Relaxed structures: P4/mmm MnGa(001) on P63/mmc GaSe(0001)

5 cells of MnGa(001) on 3 of GaSe(0001), with [110] along [11-20]; the film is strained by −0.2% and −3.9% in the plane and +2.3% along its normal. The learned potential PET-MAD placed the film on the substrate, for up to three pairs of terminations. DFT then relaxed up to 6 Å on each side of the interface, with the rest of the substrate held and the rest of the film rigid, and the same atoms of each slab alone.

The interface (38 Ga, 20 Mn and 18 Se atoms), relaxed in r2SCAN+rVV10:
76
Lattice="3.7575 0 0 -1.8787 9.7623 0 0 0 50.4" pbc="T T F"
Se -0.001 2.173 6.87
Se 1.878 5.427 6.87
Se -0.001 8.681 6.87
Ga 1.877 1.087 8.033
Ga -0.002 4.341 8.033
Ga 1.877 7.596 8.033
Ga 1.88 1.085 10.474
Ga 0.001 4.339 10.474
Ga 1.88 7.593 10.474
Se 0 2.169 11.635
Se 1.879 5.423 11.635
Se 0 8.678 11.635
Se 1.879 1.085 14.895
Se 0 4.339 14.895
Se 1.879 7.593 14.895
Ga 0 2.169 16.054
Ga 1.879 5.423 16.054
Ga 0 8.678 16.054
Ga 0 2.169 18.488
Ga 1.879 5.423 18.488
Ga 0 8.678 18.488
Se 1.879 1.085 19.647
Se 0 4.339 19.647
Se 1.879 7.593 19.647
Se 0 2.169 22.907
Se 1.879 5.423 22.907
Se 0 8.678 22.907
Ga 1.879 1.038 23.942
Ga 0.001 4.383 24.121
Ga 1.879 7.6 24.263
Ga 0.004 8.348 26.172
Ga 0 3.263 26.288
Ga 1.878 1.461 26.357
Se 0.014 4.127 28.553
Se 1.892 1.195 28.767
Se 0.02 7.522 28.801
Mn 1.898 3.54 30.223
Mn 0.015 1.577 30.38
Mn 0.019 5.582 30.471
Mn 1.897 7.452 30.494
Mn 0.017 9.318 30.536
Ga 1.896 1.604 32.227
Ga 0.019 3.525 32.18
Ga 1.898 5.443 32.221
Ga 0.018 7.426 32.315
Ga 1.896 9.411 32.268
Mn 0.018 1.588 34.098
Mn 1.899 3.519 34.1
Mn 0.02 5.454 34.088
Mn 1.897 7.42 34.116
Mn 0.017 9.393 34.102
Ga 1.897 1.567 35.944
Ga 0.019 3.52 35.944
Ga 1.898 5.472 35.944
Ga 0.019 7.424 35.944
Ga 1.897 9.377 35.944
Mn 0.019 1.567 37.806
Mn 1.897 3.52 37.806
Mn 0.019 5.472 37.806
Mn 1.897 7.424 37.806
Mn 0.019 9.377 37.806
Ga 1.897 1.567 39.668
Ga 0.019 3.52 39.668
Ga 1.898 5.472 39.668
Ga 0.019 7.424 39.668
Ga 1.897 9.377 39.668
Mn 0.019 1.567 41.53
Mn 1.897 3.52 41.53
Mn 0.019 5.472 41.53
Mn 1.897 7.424 41.53
Mn 0.019 9.377 41.53
Ga 1.897 1.567 43.392
Ga 0.019 3.52 43.392
Ga 1.898 5.472 43.392
Ga 0.019 7.424 43.392
Ga 1.897 9.377 43.392

The strained slab of P4/mmm MnGa(001) alone (20 Ga and 20 Mn atoms), relaxed in r2SCAN+rVV10:
40
Lattice="3.7575 0 0 -1.8787 9.7623 0 0 0 26.88" pbc="T T F"
Mn 0.027 1.51 6.925
Mn 1.906 3.462 6.925
Mn 0.027 5.415 6.925
Mn 1.906 7.367 6.925
Mn 0.027 9.32 6.925
Ga 1.906 1.51 8.813
Ga 0.027 3.462 8.813
Ga 1.906 5.415 8.813
Ga 0.027 7.367 8.813
Ga 1.906 9.32 8.813
Mn 0.027 1.51 10.661
Mn 1.906 3.462 10.661
Mn 0.027 5.415 10.661
Mn 1.906 7.367 10.661
Mn 0.027 9.32 10.661
Ga 1.905 1.51 12.509
Ga 0.027 3.462 12.509
Ga 1.906 5.415 12.509
Ga 0.027 7.367 12.509
Ga 1.905 9.32 12.509
Mn 0.027 1.51 14.371
Mn 1.906 3.462 14.371
Mn 0.027 5.415 14.371
Mn 1.906 7.367 14.371
Mn 0.027 9.32 14.371
Ga 1.905 1.51 16.233
Ga 0.027 3.462 16.233
Ga 1.906 5.415 16.233
Ga 0.027 7.367 16.233
Ga 1.905 9.32 16.233
Mn 0.027 1.51 18.095
Mn 1.906 3.462 18.095
Mn 0.027 5.415 18.095
Mn 1.906 7.367 18.095
Mn 0.027 9.32 18.095
Ga 1.905 1.51 19.957
Ga 0.027 3.462 19.957
Ga 1.906 5.415 19.957
Ga 0.027 7.367 19.957
Ga 1.905 9.32 19.957
